Relaxed structures from a DFT study of cyclo[CCHCHCHCHCH] adsorbed on Ru/Si-terminated CsCl-type RuSi(110)

They can include metastable forms and reference structures, such as a clean host or a free molecule. Learned potentials proposed many of the starting structures, and made any amorphous part.

A slab (C6H5Ru32Si32), relaxed in rev-vdW-DF2 with the first 32 atoms held:
75
Lattice="10.1525 0 0 -3.3842 9.5719 0 0 0 25" pbc="T T F"
Ru 0.846 1.196 6
Si 3.384 1.196 6
Ru 5.922 1.196 6
Si 8.46 1.196 6
Si 0 3.59 6
Ru 2.538 3.59 6
Si 5.076 3.59 6
Ru 7.614 3.59 6
Ru -0.846 5.982 6
Si 1.692 5.982 6
Ru 4.23 5.982 6
Si 6.768 5.982 6
Si -1.692 8.375 6
Ru 0.846 8.375 6
Si 3.384 8.375 6
Ru 5.922 8.375 6
Si 0 0 8.072
Ru 2.538 0 8.072
Si 5.076 0 8.072
Ru 7.614 0 8.072
Ru -0.846 2.393 8.072
Si 1.692 2.393 8.072
Ru 4.23 2.393 8.072
Si 6.768 2.393 8.072
Si -1.692 4.786 8.072
Ru 0.846 4.786 8.072
Si 3.384 4.786 8.072
Ru 5.922 4.786 8.072
Ru -2.538 7.179 8.072
Si 0 7.179 8.072
Ru 2.538 7.179 8.072
Si 5.076 7.179 8.072
Ru 0.838 1.201 10.093
Ru 5.923 1.197 10.078
Ru 2.532 3.596 10.093
Ru 7.638 3.585 10.127
Ru -0.835 5.961 10.128
Ru 4.223 5.991 10.087
Ru 0.845 8.374 10.078
Ru 5.912 8.38 10.087
Si 3.392 1.191 10.18
Si 8.463 1.192 10.194
Si -0.003 3.59 10.223
Si 5.077 3.592 10.164
Si 1.696 5.981 10.194
Si 6.76 5.988 10.187
Si -1.694 8.373 10.164
Si 3.38 8.378 10.165
Ru 7.58 -0.001 12.118
Ru 4.25 2.398 12.117
Ru 5.884 4.78 12.127
Ru -2.547 7.22 12.127
Ru 2.527 7.21 12.118
Ru -0.844 9.552 12.117
Ru -0.767 2.342 12.193
Si 1.756 2.347 12.206
Si 6.77 2.397 12.183
Ru 0.919 4.726 12.192
Si -0.004 7.176 12.185
Si 5.073 7.181 12.25
Si -0.001 0.006 12.277
Si 5.063 0.009 12.268
Si 3.379 4.785 12.277
Si 8.272 4.925 12.53
C -0.849 4.193 13.94
C 9.059 2.852 14.425
C 0.34 4.853 14.429
H 8.032 2.488 14.492
H 0.358 5.943 14.497
C -0.102 2.174 15.172
C 1.299 4.131 15.177
H -0.318 1.165 15.532
C 1.107 2.787 15.498
H 2.184 4.66 15.537
H 1.87 2.238 16.051

A slab (C6H5Ru32Si32), relaxed in rev-vdW-DF2 with the first 32 atoms held:
75
Lattice="10.1525 0 0 -3.3842 9.5719 0 0 0 25" pbc="T T F"
Ru 0.846 1.196 6
Si 3.384 1.196 6
Ru 5.922 1.196 6
Si 8.46 1.196 6
Si 0 3.59 6
Ru 2.538 3.59 6
Si 5.076 3.59 6
Ru 7.614 3.59 6
Ru -0.846 5.982 6
Si 1.692 5.982 6
Ru 4.23 5.982 6
Si 6.768 5.982 6
Si -1.692 8.375 6
Ru 0.846 8.375 6
Si 3.384 8.375 6
Ru 5.922 8.375 6
Si 0 0 8.072
Ru 2.538 0 8.072
Si 5.076 0 8.072
Ru 7.614 0 8.072
Ru -0.846 2.393 8.072
Si 1.692 2.393 8.072
Ru 4.23 2.393 8.072
Si 6.768 2.393 8.072
Si -1.692 4.786 8.072
Ru 0.846 4.786 8.072
Si 3.384 4.786 8.072
Ru 5.922 4.786 8.072
Ru -2.538 7.179 8.072
Si 0 7.179 8.072
Ru 2.538 7.179 8.072
Si 5.076 7.179 8.072
Ru 0.849 1.199 10.096
Ru 5.922 1.198 10.085
Ru 2.506 3.613 10.11
Ru 7.616 3.593 10.096
Ru -0.813 5.961 10.11
Ru 4.231 5.979 10.095
Ru 0.843 8.375 10.095
Ru 5.924 8.375 10.085
Si 3.382 1.193 10.182
Si 8.456 1.19 10.176
Si -0.01 3.575 10.203
Si 5.077 3.591 10.182
Si 1.702 5.996 10.201
Si 6.766 5.979 10.182
Si -1.69 8.377 10.182
Si 3.386 8.377 10.175
Ru 4.23 2.393 12.115
Ru 9.288 2.366 12.127
Ru 5.921 4.784 12.137
Ru -2.538 7.179 12.115
Ru 2.551 7.197 12.126
Ru -0.848 9.57 12.137
Ru 4.226 9.566 12.121
Si 1.705 2.389 12.243
Ru 0.84 4.777 12.248
Si 8.453 4.797 12.244
Si 5.077 0.012 12.279
Si 6.755 2.381 12.277
Si 3.386 4.776 12.25
Si -0.01 7.177 12.251
Si 5.087 7.183 12.279
Si 6.762 9.555 12.276
C 0.81 4.729 14.373
H -0.446 2.955 14.543
H 2.057 6.49 14.663
C 0.108 3.735 15.085
C 1.491 5.689 15.151
C 0.084 3.695 16.479
C 1.472 5.655 16.547
H -0.474 2.903 16.983
H 2.015 6.419 17.107
C 0.769 4.657 17.22
H 0.753 4.63 18.311

A slab (C6H5Ru32Si32), relaxed in rev-vdW-DF2 with the first 32 atoms held:
75
Lattice="10.1525 0 0 -3.3842 9.5719 0 0 0 25" pbc="T T F"
Ru 0.846 1.196 6
Si 3.384 1.196 6
Ru 5.922 1.196 6
Si 8.46 1.196 6
Si 0 3.59 6
Ru 2.538 3.59 6
Si 5.076 3.59 6
Ru 7.614 3.59 6
Ru -0.846 5.982 6
Si 1.692 5.982 6
Ru 4.23 5.982 6
Si 6.768 5.982 6
Si -1.692 8.375 6
Ru 0.846 8.375 6
Si 3.384 8.375 6
Ru 5.922 8.375 6
Si 0 0 8.072
Ru 2.538 0 8.072
Si 5.076 0 8.072
Ru 7.614 0 8.072
Ru -0.846 2.393 8.072
Si 1.692 2.393 8.072
Ru 4.23 2.393 8.072
Si 6.768 2.393 8.072
Si -1.692 4.786 8.072
Ru 0.846 4.786 8.072
Si 3.384 4.786 8.072
Ru 5.922 4.786 8.072
Ru -2.538 7.179 8.072
Si 0 7.179 8.072
Ru 2.538 7.179 8.072
Si 5.076 7.179 8.072
Ru 0.836 1.216 10.079
Ru 2.517 3.593 10.079
Ru 7.609 3.591 10.073
Ru -0.848 5.989 10.073
Ru 4.21 5.969 10.056
Ru 5.929 8.4 10.056
Si 3.358 1.215 10.175
Ru 5.948 1.151 10.173
Si 8.465 1.195 10.187
Si -0.004 3.593 10.16
Si 5.078 3.593 10.157
Si 1.696 5.979 10.187
Si 6.747 5.998 10.193
Si -1.695 8.373 10.157
Ru 0.899 8.368 10.174
Si 3.428 8.345 10.264
Ru 2.46 0.006 12.112
Ru 9.288 2.426 12.11
Ru 4.198 2.463 12.112
Ru 0.81 4.793 12.11
Ru 5.926 4.776 12.117
Ru -2.528 7.178 12.117
Si 1.675 2.406 12.239
Si 6.764 2.405 12.204
Si 3.427 4.811 12.219
Si 8.454 4.79 12.239
Ru 2.656 7.08 12.247
Si -0.014 7.18 12.204
Ru 4.364 9.497 12.247
Si 6.759 9.522 12.218
Si 4.823 0.178 12.409
Si 5.192 7.096 12.772
C 2.455 9.031 13.812
C 7.021 0.141 14.312
C 2.208 7.691 14.313
H 6.983 1.2 14.577
C 3.324 6.893 14.629
H 1.197 7.372 14.578
C 4.762 8.928 14.627
C 4.689 7.454 14.689
H 3.171 5.887 15.028
H 5.658 9.408 15.027
H 5.363 6.978 15.406

A slab (C6H5Ru32Si32), relaxed in rev-vdW-DF2 with the first 32 atoms held:
75
Lattice="10.1525 0 0 -3.3842 9.5719 0 0 0 25" pbc="T T F"
Ru 0.846 1.196 6
Si 3.384 1.196 6
Ru 5.922 1.196 6
Si 8.46 1.196 6
Si 0 3.59 6
Ru 2.538 3.59 6
Si 5.076 3.59 6
Ru 7.614 3.59 6
Ru -0.846 5.982 6
Si 1.692 5.982 6
Ru 4.23 5.982 6
Si 6.768 5.982 6
Si -1.692 8.375 6
Ru 0.846 8.375 6
Si 3.384 8.375 6
Ru 5.922 8.375 6
Si 0 0 8.072
Ru 2.538 0 8.072
Si 5.076 0 8.072
Ru 7.614 0 8.072
Ru -0.846 2.393 8.072
Si 1.692 2.393 8.072
Ru 4.23 2.393 8.072
Si 6.768 2.393 8.072
Si -1.692 4.786 8.072
Ru 0.846 4.786 8.072
Si 3.384 4.786 8.072
Ru 5.922 4.786 8.072
Ru -2.538 7.179 8.072
Si 0 7.179 8.072
Ru 2.538 7.179 8.072
Si 5.076 7.179 8.072
Ru 0.846 1.2 10.094
Ru 5.922 1.197 10.085
Ru 2.508 3.611 10.109
Ru 7.617 3.591 10.094
Ru -0.816 5.961 10.108
Ru 4.228 5.981 10.094
Ru 0.846 8.373 10.093
Ru 5.923 8.375 10.085
Si 3.383 1.196 10.181
Si 8.458 1.194 10.18
Si -0.012 3.573 10.205
Si 5.077 3.591 10.181
Si 1.704 5.999 10.205
Si 6.768 5.981 10.181
Si -1.691 8.376 10.181
Si 3.386 8.378 10.18
Ru 2.538 0 12.132
Ru 7.614 0 12.122
Ru 4.228 2.394 12.115
Ru 9.29 2.369 12.135
Ru 5.922 4.786 12.133
Ru -2.536 7.177 12.115
Ru 2.554 7.202 12.135
Si 1.687 2.384 12.233
Ru 0.845 4.786 12.25
Si 3.39 4.793 12.237
Si 8.454 4.779 12.236
Si 0.005 7.187 12.233
Si 5.079 0.017 12.281
Si 6.753 2.385 12.28
Si 5.091 7.187 12.28
Si 6.766 9.555 12.281
C 0.84 4.786 14.401
H 2.59 3.505 14.648
H -0.911 6.065 14.643
C 1.803 4.078 15.148
C -0.127 5.491 15.146
C 1.802 4.075 16.545
C -0.131 5.492 16.543
H 2.572 3.509 17.075
H -0.904 6.056 17.071
C 0.834 4.782 17.255
H 0.831 4.781 18.345

A slab (C6H5Ru32Si32), relaxed in rev-vdW-DF2 with the first 32 atoms held:
75
Lattice="10.1525 0 0 -3.3842 9.5719 0 0 0 25" pbc="T T F"
Ru 0.846 1.196 6
Si 3.384 1.196 6
Ru 5.922 1.196 6
Si 8.46 1.196 6
Si 0 3.59 6
Ru 2.538 3.59 6
Si 5.076 3.59 6
Ru 7.614 3.59 6
Ru -0.846 5.982 6
Si 1.692 5.982 6
Ru 4.23 5.982 6
Si 6.768 5.982 6
Si -1.692 8.375 6
Ru 0.846 8.375 6
Si 3.384 8.375 6
Ru 5.922 8.375 6
Si 0 0 8.072
Ru 2.538 0 8.072
Si 5.076 0 8.072
Ru 7.614 0 8.072
Ru -0.846 2.393 8.072
Si 1.692 2.393 8.072
Ru 4.23 2.393 8.072
Si 6.768 2.393 8.072
Si -1.692 4.786 8.072
Ru 0.846 4.786 8.072
Si 3.384 4.786 8.072
Ru 5.922 4.786 8.072
Ru -2.538 7.179 8.072
Si 0 7.179 8.072
Ru 2.538 7.179 8.072
Si 5.076 7.179 8.072
Ru 0.813 1.197 10.091
Ru 5.921 1.198 10.101
Ru 2.557 3.599 10.052
Ru 7.641 3.561 10.115
Ru -0.857 5.977 10.082
Ru 4.232 5.992 10.083
Ru 0.848 8.373 10.076
Ru 5.92 8.368 10.09
Si 3.37 1.217 10.192
Si 8.46 1.199 10.213
Si 0.029 3.568 10.212
Si 5.068 3.586 10.18
Si 1.704 5.989 10.161
Si 6.756 5.985 10.177
Si -1.69 8.369 10.172
Si 3.389 8.376 10.177
Ru 2.538 0.009 12.104
Ru 0.883 4.814 12.096
Ru 5.899 4.779 12.116
Ru 2.538 7.19 12.122
Ru 7.608 7.174 12.127
Ru 4.234 9.556 12.133
Ru 4.21 2.398 12.15
Ru -0.846 2.453 12.227
Si 8.427 4.819 12.172
Si 6.768 9.567 12.168
Si 6.747 2.384 12.279
Si 3.356 4.757 12.291
Si -0.001 7.192 12.279
Si 5.062 7.158 12.289
Si 1.69 9.567 12.258
Si 1.75 2.446 12.742
C 0.689 2.095 14.306
H -0.345 4.013 14.394
C -0.391 2.954 14.66
H 1.625 0.192 14.795
C 0.776 0.853 14.996
C 8.766 2.53 15.571
H 7.935 3.202 15.8
C 9.973 0.47 15.923
C 8.862 1.293 16.183
H 6.694 9.089 16.444
H 8.095 0.967 16.887
